Relaxed structures from a DFT study of TiI3 adsorbed on N/Ti-terminated TiN(100)

They can include metastable forms and reference structures, such as a clean host or a free molecule. Learned potentials proposed many of the starting structures, and made any amorphous part.

A slab (I3N48Ti49, net moment 1 μB), relaxed in rev-vdW-DF2 with the first 48 atoms held:
100
Lattice="10.7848 0 0 -4.148 9.9552 0 0 0 22.5" pbc="T T F"
N 0.01 0 6
Ti 2.084 0.415 6
N 4.158 0.83 6
Ti 6.232 1.244 6
N 8.306 1.659 6
Ti -0.405 2.074 6
N 1.669 2.489 6
Ti 3.743 2.904 6
N 5.817 3.318 6
Ti 7.891 3.733 6
N -0.82 4.148 6
Ti 1.254 4.563 6
N 3.328 4.978 6
Ti 5.402 5.392 6
N 7.476 5.807 6
Ti -1.234 6.222 6
N 0.84 6.637 6
Ti 2.914 7.052 6
N 4.988 7.466 6
Ti 7.062 7.881 6
N -1.649 8.296 6
Ti 0.425 8.711 6
N 2.499 9.126 6
Ti 4.573 9.54 6
Ti 0.01 0 8.115
N 2.084 0.415 8.115
Ti 4.158 0.83 8.115
N 6.232 1.244 8.115
Ti 8.306 1.659 8.115
N -0.405 2.074 8.115
Ti 1.669 2.489 8.115
N 3.743 2.904 8.115
Ti 5.817 3.318 8.115
N 7.891 3.733 8.115
Ti -0.82 4.148 8.115
N 1.254 4.563 8.115
Ti 3.328 4.978 8.115
N 5.402 5.392 8.115
Ti 7.476 5.807 8.115
N -1.234 6.222 8.115
Ti 0.84 6.637 8.115
N 2.914 7.052 8.115
Ti 4.988 7.466 8.115
N 7.062 7.881 8.115
Ti -1.649 8.296 8.115
N 0.425 8.711 8.115
Ti 2.499 9.126 8.115
N 4.573 9.54 8.115
N 0.008 0.001 10.242
Ti 2.091 0.417 10.21
N 4.158 0.831 10.238
Ti 6.233 1.22 10.223
N 8.307 1.658 10.243
Ti -0.404 2.076 10.214
N 1.668 2.487 10.239
Ti 3.739 2.921 10.223
N 5.817 3.32 10.242
Ti 7.887 3.741 10.21
N -0.821 4.147 10.238
Ti 1.268 4.57 10.219
Ti 5.377 5.417 10.239
N 7.472 5.806 10.242
Ti -1.231 6.22 10.213
Ti 7.035 7.872 10.222
N -1.65 8.297 10.236
Ti 0.457 8.705 10.215
Ti 4.554 9.514 10.236
N 3.328 4.986 10.257
N 0.847 6.638 10.259
N 4.98 7.466 10.259
N 2.502 9.116 10.256
Ti 2.93 7.056 10.383
Ti 0.017 0.019 12.236
Ti 4.142 0.835 12.231
Ti 8.32 1.669 12.234
Ti 1.655 2.479 12.236
Ti 5.834 3.312 12.23
Ti -0.825 4.13 12.229
Ti 7.489 5.795 12.238
Ti -1.658 8.31 12.221
N 6.231 1.275 12.343
N 3.751 2.874 12.345
N 1.229 4.549 12.331
Ti 3.325 4.89 12.334
Ti 0.759 6.617 12.276
N 7.109 7.893 12.318
N 0.4 8.71 12.325
Ti 2.466 9.204 12.334
N 2.083 0.414 12.376
N -0.407 2.076 12.381
N 7.892 3.732 12.375
N 5.421 5.374 12.356
N -1.238 6.22 12.382
Ti 5.075 7.487 12.358
N 4.586 9.569 12.359
N 2.921 7.052 12.479
Ti 3.043 7.078 14.416
I 2.925 4.539 15.294
I 5.589 7.582 15.256
I 1.953 9.372 15.293

A slab (I3N48Ti49), relaxed in rev-vdW-DF2 with the first 48 atoms held:
100
Lattice="10.7848 0 0 -4.148 9.9552 0 0 0 22.5" pbc="T T F"
N 0.01 0 6
Ti 2.084 0.415 6
N 4.158 0.83 6
Ti 6.232 1.244 6
N 8.306 1.659 6
Ti -0.405 2.074 6
N 1.669 2.489 6
Ti 3.743 2.904 6
N 5.817 3.318 6
Ti 7.891 3.733 6
N -0.82 4.148 6
Ti 1.254 4.563 6
N 3.328 4.978 6
Ti 5.402 5.392 6
N 7.476 5.807 6
Ti -1.234 6.222 6
N 0.84 6.637 6
Ti 2.914 7.052 6
N 4.988 7.466 6
Ti 7.062 7.881 6
N -1.649 8.296 6
Ti 0.425 8.711 6
N 2.499 9.126 6
Ti 4.573 9.54 6
Ti 0.01 0 8.115
N 2.084 0.415 8.115
Ti 4.158 0.83 8.115
N 6.232 1.244 8.115
Ti 8.306 1.659 8.115
N -0.405 2.074 8.115
Ti 1.669 2.489 8.115
N 3.743 2.904 8.115
Ti 5.817 3.318 8.115
N 7.891 3.733 8.115
Ti -0.82 4.148 8.115
N 1.254 4.563 8.115
Ti 3.328 4.978 8.115
N 5.402 5.392 8.115
Ti 7.476 5.807 8.115
N -1.234 6.222 8.115
Ti 0.84 6.637 8.115
N 2.914 7.052 8.115
Ti 4.988 7.466 8.115
N 7.062 7.881 8.115
Ti -1.649 8.296 8.115
N 0.425 8.711 8.115
Ti 2.499 9.126 8.115
N 4.573 9.54 8.115
N 0.011 -0.001 10.243
Ti 2.101 0.442 10.237
Ti 6.201 1.258 10.239
N 8.305 1.659 10.243
Ti -0.382 2.082 10.224
Ti 7.875 3.73 10.224
N -0.822 4.146 10.238
Ti 1.269 4.534 10.213
Ti 5.404 5.378 10.219
N 7.479 5.808 10.239
Ti -1.235 6.214 10.209
N 0.838 6.637 10.234
Ti 2.917 7.05 10.213
N 4.988 7.468 10.237
Ti 7.059 7.879 10.213
N -1.651 8.297 10.242
Ti 0.424 8.74 10.222
N 2.498 9.13 10.241
Ti 4.564 9.542 10.21
N 4.156 0.838 10.257
N 1.68 2.489 10.258
N 5.809 3.316 10.258
N 3.33 4.97 10.255
Ti 3.745 2.886 10.384
Ti 8.317 1.645 12.231
Ti -0.83 4.16 12.23
Ti 7.481 5.824 12.235
Ti 0.822 6.638 12.219
Ti 5.003 7.478 12.228
Ti -1.665 8.281 12.235
Ti 2.516 9.117 12.237
Ti -4.141 9.938 12.233
N -0.432 2.064 12.348
Ti 1.587 2.489 12.332
Ti 5.894 3.358 12.333
N 7.92 3.737 12.348
N 1.248 4.585 12.329
Ti 3.314 5.064 12.26
N 5.404 5.42 12.335
N 0.433 8.659 12.316
N 2.064 0.391 12.36
Ti 4.173 0.738 12.354
N 6.257 1.233 12.358
N -1.234 6.222 12.376
N 2.914 7.056 12.38
N 7.06 7.881 12.381
N 4.575 9.54 12.375
N 3.747 2.895 12.484
Ti 3.78 2.723 14.419
I 4.284 0.207 15.25
I 1.268 2.927 15.314
I 6.025 3.869 15.317

A slab (I3N48Ti49, net moment 1 μB), relaxed in rev-vdW-DF2 with the first 48 atoms held:
100
Lattice="10.7848 0 0 -4.148 9.9552 0 0 0 22.5" pbc="T T F"
N 0.01 0 6
Ti 2.084 0.415 6
N 4.158 0.83 6
Ti 6.232 1.244 6
N 8.306 1.659 6
Ti -0.405 2.074 6
N 1.669 2.489 6
Ti 3.743 2.904 6
N 5.817 3.318 6
Ti 7.891 3.733 6
N -0.82 4.148 6
Ti 1.254 4.563 6
N 3.328 4.978 6
Ti 5.402 5.392 6
N 7.476 5.807 6
Ti -1.234 6.222 6
N 0.84 6.637 6
Ti 2.914 7.052 6
N 4.988 7.466 6
Ti 7.062 7.881 6
N -1.649 8.296 6
Ti 0.425 8.711 6
N 2.499 9.126 6
Ti 4.573 9.54 6
Ti 0.01 0 8.115
N 2.084 0.415 8.115
Ti 4.158 0.83 8.115
N 6.232 1.244 8.115
Ti 8.306 1.659 8.115
N -0.405 2.074 8.115
Ti 1.669 2.489 8.115
N 3.743 2.904 8.115
Ti 5.817 3.318 8.115
N 7.891 3.733 8.115
Ti -0.82 4.148 8.115
N 1.254 4.563 8.115
Ti 3.328 4.978 8.115
N 5.402 5.392 8.115
Ti 7.476 5.807 8.115
N -1.234 6.222 8.115
Ti 0.84 6.637 8.115
N 2.914 7.052 8.115
Ti 4.988 7.466 8.115
N 7.062 7.881 8.115
Ti -1.649 8.296 8.115
N 0.425 8.711 8.115
Ti 2.499 9.126 8.115
N 4.573 9.54 8.115
Ti 6.206 1.235 10.222
N 8.305 1.66 10.235
Ti -0.373 2.068 10.215
Ti 3.724 2.878 10.236
N 5.815 3.319 10.242
Ti 7.898 3.735 10.209
N -0.82 4.15 10.238
Ti 1.256 4.539 10.223
N 3.329 4.976 10.242
Ti 5.403 5.394 10.214
N 7.476 5.805 10.239
Ti -1.238 6.24 10.223
N 0.839 6.638 10.242
Ti 2.909 7.059 10.21
N 4.987 7.465 10.238
Ti 7.075 7.889 10.219
Ti 0.4 8.734 10.239
N 2.495 9.125 10.242
Ti 4.577 9.539 10.213
N 0.018 0.001 10.258
N 4.15 0.829 10.259
N 1.673 2.479 10.257
N -1.65 8.305 10.257
Ti 2.1 0.419 10.383
Ti 8.297 1.674 12.221
Ti 5.824 3.337 12.236
Ti -0.836 4.153 12.231
Ti 3.343 4.988 12.234
Ti 7.462 5.797 12.236
Ti 0.857 6.631 12.23
Ti 4.983 7.449 12.229
Ti 2.512 9.113 12.237
N 6.279 1.256 12.318
N -0.43 2.073 12.325
Ti 1.637 2.568 12.334
N 1.253 4.593 12.343
N -1.227 6.192 12.345
N 7.036 7.867 12.331
Ti -1.653 8.208 12.334
Ti 6.566 9.936 12.275
Ti 4.246 0.851 12.357
N 3.756 2.932 12.358
N 7.891 3.732 12.376
N 5.401 5.394 12.381
N 2.915 7.05 12.375
N 0.444 8.693 12.356
N 4.569 9.538 12.381
N 2.092 0.415 12.481
Ti 2.215 0.442 14.417
I 4.759 0.95 15.255
I 1.121 2.733 15.293
I -2.051 7.86 15.296
